RbCuTiN2 (P-4m2)

This crystal was derived from RbCuVN2 (P-4m2; itself a randomly generated crystal) by replacing V by Ti.

We optimised the atoms and lattice with plane-wave PBE in VASP, keeping the symmetry. For comparison we relaxed it with the machine-learned potential MACE-MPA-0.

Computing times, on virtual CPUs of a shared server
Method | k-points | One run
PBE (VASP) | 11×11×6 | 3.7 min on 1 CPU
MACE-MPA-0 | n/a | under 1 s on 1 CPU
One run is the wall time to compute the 5-atom cell from scratch, at fixed geometry with those k-points, plus any analysis of its bands, orbitals and charges, which differs between methods.

A machine-learned potential finds that this structure, once disturbed, distorts and gains at least 12 meV per atom.

data_RbCuTiN2
_symmetry_space_group_name_H-M 'P-4m2'
_symmetry_Int_Tables_number 115
_cell_length_a 3.612
_cell_length_b 3.612
_cell_length_c 6.55
_cell_angle_alpha 90
_cell_angle_beta 90
_cell_angle_gamma 90
loop_
_atom_site_label
_atom_site_fract_x
_atom_site_fract_y
_atom_site_fract_z
N1 0.5 0 0.3569
Ti1 0.5 0.5 0.5
Cu1 0 0 0.5
Rb1 0 0 0

Property | Method and value
Band gap (eV) | PBE gives 0.75
Formation energy (eV/atom) | PBE gives −0.535, MACE-MPA-0 gives −0.528
Volume per atom (Å³) | PBE gives 17.09, MACE-MPA-0 gives 17.13
Harmonic-mean electron mass (m_e) | PBE gives 0.420
Harmonic-mean hole mass (m_e) | PBE gives 1.47

In PBE the gap is indirect; the valence edge is mainly N p and Cu d; the conduction edge is mainly N s and Rb s. Local-orbital vdW-DF-cx in the program SIESTA disagrees on the formation energy, giving −0.849 eV/atom.

At 0 K, MACE-MPA-0 finds it unstable against strain.